Relaxed structures from a DFT study of InMe3 adsorbed on amorphous SiO2 with 4.1 F per nm²

They can include metastable forms and reference structures, such as a clean host or a free molecule. Learned potentials proposed many of the starting structures, and made any amorphous part.

A slab (C3F6H15InO54Si29), relaxed in r2SCAN+rVV10 with the first 34 atoms held:
108
Lattice="12.0481 0 0 -0.1842 12.0409 0 0 0 31" pbc="T T F"
H 6.495 8.504 5
H 1.397 2.37 5.221
H 5.891 4.253 5.189
H 11.44 11.547 5.236
O 0.269 11.591 5.618
O 0.771 2.226 5.933
O 8.161 3.645 6.092
H 10.633 4.226 6.212
Si 6.606 3.958 6.436
Si 6.571 8.685 6.449
Si 0.771 0.764 6.654
O 7.192 10.182 6.744
H 2.94 4.14 6.884
Si 9.444 3.98 7.027
O 5.941 2.668 7.147
O 7.549 7.546 7.092
O 5.076 8.57 7.086
O 2.237 0.405 7.21
O 6.488 5.182 7.481
O 9.145 0.083 7.704
O 11.695 0.874 7.784
O 9.067 5.368 7.81
O 3.884 10.753 7.875
O 9.703 2.679 7.951
Si 7.654 6.183 7.968
Si 7.948 10.878 8
Si 3.326 0.06 8.346
Si 10.2 1.178 8.301
Si 4.285 9.267 8.312
O 8.806 9.659 8.647
O 2.967 8.441 8.835
O 6.863 11.426 9.101
O 5.329 9.28 9.562
O 2.308 11.819 9.685
Si 3.01 4.293 8.334
O 2.978 5.886 8.493
O 4.468 1.167 8.659
Si 5.361 2.517 8.665
O 4.388 3.755 8.982
O 1.809 3.571 9.149
O 7.299 6.453 9.518
Si 2.842 7.032 9.59
O 6.533 2.615 9.796
O 10.349 1.084 9.899
Si 9.178 9.467 10.222
O 1.411 6.832 10.331
O 11.729 3.271 10.539
O 10.663 9.989 10.5
O 4.128 7.049 10.588
O 9.054 3.177 10.734
Si 1.296 3.304 10.665
O 9 7.95 10.735
Si 7.104 11.49 10.71
Si 10.458 2.355 10.906
Si 4.972 8.408 10.927
O 7.973 0.859 11.048
Si 7.626 2.433 10.977
Si 7.654 7.074 10.957
Si 1.99 0.283 11.131
O 8.145 10.339 11.099
O 1.946 1.915 11.221
O 0.306 11.799 11.325
O 6.406 7.957 11.521
O 1.673 4.574 11.63
O 5.851 11.366 11.733
Si 1.172 6.113 11.769
Si 11.424 10.582 11.792
H 4.368 5.022 11.934
O 4 9.268 11.887
O 7.961 5.915 12.032
O 0.267 9.333 12.315
O 2.716 11.604 12.259
O 10.721 1.812 12.393
O 11.703 6.134 12.362
O 7.175 2.788 12.492
O 1.941 7.145 12.799
C 4.53 4.598 12.924
O 10.388 11.225 12.878
H 4.004 3.646 13
H 5.597 4.418 13.03
Si 3.351 10.288 12.969
Si 1.137 8.476 13.379
Si 5.896 11.39 13.378
Si 10.301 0.684 13.459
F 9.255 4.253 13.531
Si 8.549 5.662 13.498
Si 7.429 1.897 13.833
F 7.1 10.497 13.85
O 6.223 0.838 13.948
O 8.781 1.011 13.878
Si 11.267 6.52 13.896
O 9.671 6.75 13.907
O 2.274 9.492 13.896
O 4.521 10.8 13.94
H 5.673 8.122 14.129
O 0.042 7.831 14.396
In 3.945 5.959 14.51
F 7.401 5.674 14.557
F 11.208 0.842 14.729
F 11.608 5.318 14.844
C 5.085 7.745 14.965
F 7.366 2.86 15.064
H 4.458 8.544 15.358
H 1.892 4.484 15.667
H 5.785 7.458 15.753
C 2.488 5.335 15.992
H 1.818 6.146 16.279
H 3.045 5.04 16.885

A slab (C3F6H15InO54Si29), relaxed in r2SCAN+rVV10 with the first 34 atoms held:
108
Lattice="12.0481 0 0 -0.1842 12.0409 0 0 0 31" pbc="T T F"
H 6.495 8.504 5
H 1.397 2.37 5.221
H 5.891 4.253 5.189
H 11.44 11.547 5.236
O 0.269 11.591 5.618
O 0.771 2.226 5.933
O 8.161 3.645 6.092
H 10.633 4.226 6.212
Si 6.606 3.958 6.436
Si 6.571 8.685 6.449
Si 0.771 0.764 6.654
O 7.192 10.182 6.744
H 2.94 4.14 6.884
Si 9.444 3.98 7.027
O 5.941 2.668 7.147
O 7.549 7.546 7.092
O 5.076 8.57 7.086
O 2.237 0.405 7.21
O 6.488 5.182 7.481
O 9.145 0.083 7.704
O 11.695 0.874 7.784
O 9.067 5.368 7.81
O 3.884 10.753 7.875
O 9.703 2.679 7.951
Si 7.654 6.183 7.968
Si 7.948 10.878 8
Si 3.326 0.06 8.346
Si 10.2 1.178 8.301
Si 4.285 9.267 8.312
O 8.806 9.659 8.647
O 2.967 8.441 8.835
O 6.863 11.426 9.101
O 5.329 9.28 9.562
O 2.308 11.819 9.685
Si 3.013 4.297 8.33
O 3.007 5.891 8.476
O 4.471 1.164 8.658
Si 5.359 2.515 8.661
O 4.383 3.749 8.987
O 1.802 3.586 9.14
O 7.308 6.457 9.52
Si 2.845 7.027 9.581
O 6.536 2.62 9.785
O 10.346 1.096 9.902
Si 9.182 9.48 10.221
O 1.397 6.809 10.284
O 11.732 3.285 10.541
O 10.66 10.024 10.491
O 4.122 7.04 10.595
O 9.046 3.182 10.749
Si 1.302 3.316 10.66
O 9.005 7.963 10.741
Si 7.101 11.493 10.71
Si 10.459 2.369 10.907
Si 4.965 8.404 10.925
Si 7.614 2.441 10.976
Si 7.659 7.087 10.956
Si 2.002 0.292 11.134
O 7.958 0.867 11.056
O 8.145 10.346 11.099
O 1.952 1.924 11.207
O 0.317 11.812 11.346
O 6.402 7.953 11.522
O 1.698 4.586 11.618
Si 1.171 6.123 11.742
O 5.851 11.355 11.734
Si 11.41 10.607 11.796
O 3.987 9.278 11.864
O 7.982 5.926 12.031
O 11.703 6.106 12.349
O 0.218 9.345 12.329
O 2.742 11.624 12.259
O 10.727 1.834 12.396
O 7.114 2.81 12.477
O 1.915 7.185 12.734
H 4.497 4.069 12.866
O 10.363 11.256 12.87
Si 3.351 10.288 12.963
Si 1.128 8.485 13.358
Si 5.898 11.372 13.378
Si 10.279 0.711 13.455
F 9.249 4.207 13.509
Si 8.577 5.631 13.481
Si 7.387 1.914 13.815
H 4.422 7.419 13.8
O 6.209 0.825 13.943
O 8.757 1.057 13.856
H 3.054 3.847 13.852
C 4.146 3.802 13.865
Si 11.308 6.489 13.893
O 9.705 6.683 13.946
O 2.25 9.516 13.875
F 7.113 10.496 13.855
O 4.534 10.758 13.943
H 4.431 2.773 14.086
O 0.055 7.816 14.39
F 7.411 5.639 14.536
F 11.165 0.859 14.742
F 11.714 5.296 14.833
C 4.702 7.318 14.849
F 7.317 2.878 15.048
H 5.656 7.823 15.016
In 4.865 5.211 15.363
H 3.949 7.826 15.455
C 5.515 4.573 17.323
H 6.582 4.777 17.422
H 5.355 3.504 17.465
H 4.993 5.119 18.109

A slab (C3F6H15InO54Si29), relaxed in r2SCAN+rVV10 with the first 34 atoms held:
108
Lattice="12.0481 0 0 -0.1842 12.0409 0 0 0 31" pbc="T T F"
H 6.495 8.504 5
H 1.397 2.37 5.221
H 5.891 4.253 5.189
H 11.44 11.547 5.236
O 0.269 11.591 5.618
O 0.771 2.226 5.933
O 8.161 3.645 6.092
H 10.633 4.226 6.212
Si 6.606 3.958 6.436
Si 6.571 8.685 6.449
Si 0.771 0.764 6.654
O 7.192 10.182 6.744
H 2.94 4.14 6.884
Si 9.444 3.98 7.027
O 5.941 2.668 7.147
O 7.549 7.546 7.092
O 5.076 8.57 7.086
O 2.237 0.405 7.21
O 6.488 5.182 7.481
O 9.145 0.083 7.704
O 11.695 0.874 7.784
O 9.067 5.368 7.81
O 3.884 10.753 7.875
O 9.703 2.679 7.951
Si 7.654 6.183 7.968
Si 7.948 10.878 8
Si 3.326 0.06 8.346
Si 10.2 1.178 8.301
Si 4.285 9.267 8.312
O 8.806 9.659 8.647
O 2.967 8.441 8.835
O 6.863 11.426 9.101
O 5.329 9.28 9.562
O 2.308 11.819 9.685
Si 3.013 4.297 8.33
O 3.007 5.891 8.476
O 4.471 1.164 8.658
Si 5.359 2.515 8.661
O 4.383 3.748 8.987
O 1.802 3.587 9.141
O 7.308 6.456 9.52
Si 2.845 7.027 9.581
O 6.535 2.62 9.785
O 10.346 1.096 9.902
Si 9.182 9.479 10.221
O 1.397 6.809 10.285
O 11.731 3.284 10.541
O 10.66 10.024 10.491
O 4.122 7.04 10.595
O 9.046 3.182 10.749
Si 1.301 3.316 10.66
O 9.005 7.963 10.741
Si 7.101 11.493 10.71
Si 10.459 2.368 10.907
Si 4.965 8.404 10.925
Si 7.614 2.441 10.977
Si 7.659 7.087 10.956
Si 2.001 0.292 11.134
O 7.958 0.867 11.056
O 8.145 10.346 11.099
O 1.951 1.924 11.207
O 0.317 11.811 11.345
O 6.402 7.953 11.522
O 1.697 4.585 11.618
Si 1.171 6.122 11.742
O 5.851 11.355 11.735
Si 11.411 10.606 11.796
O 3.987 9.278 11.864
O 7.981 5.926 12.032
O 11.702 6.107 12.349
O 0.22 9.344 12.328
O 2.742 11.623 12.259
O 10.727 1.832 12.396
O 7.115 2.809 12.478
O 1.915 7.184 12.735
H 4.502 4.077 12.849
O 10.365 11.254 12.87
Si 3.35 10.288 12.963
Si 1.128 8.484 13.358
Si 5.898 11.371 13.379
Si 10.279 0.71 13.455
F 9.251 4.206 13.507
Si 8.578 5.63 13.482
Si 7.388 1.912 13.815
H 3.061 3.839 13.834
C 4.153 3.801 13.846
H 4.435 7.423 13.793
O 6.21 0.824 13.944
O 8.757 1.053 13.854
Si 11.308 6.49 13.893
O 9.705 6.682 13.946
O 2.25 9.516 13.875
F 7.112 10.493 13.855
O 4.534 10.758 13.943
H 4.445 2.774 14.061
O 0.055 7.816 14.389
F 7.412 5.635 14.537
F 11.165 0.858 14.742
F 11.715 5.296 14.832
C 4.701 7.317 14.845
F 7.32 2.875 15.049
H 5.65 7.824 15.028
In 4.862 5.207 15.351
H 3.938 7.819 15.443
C 5.507 4.57 17.313
H 6.575 4.775 17.412
H 5.346 3.503 17.457
H 4.985 5.12 18.097

The free adsorbate (C3H9In), relaxed in r2SCAN+rVV10:
13
C3H9In
In -0.012 -0.019 -0.015
C 0.394 -1.43 -1.611
H -0.32 -2.252 -1.62
H 1.399 -1.841 -1.495
H 0.359 -0.922 -2.576
C 1.21 1.762 0.192
H 1.81 1.949 -0.699
H 1.887 1.641 1.04
H 0.588 2.635 0.392
C -1.618 -0.348 1.405
H -2.337 0.471 1.346
H -2.14 -1.286 1.221
H -1.22 -0.36 2.421
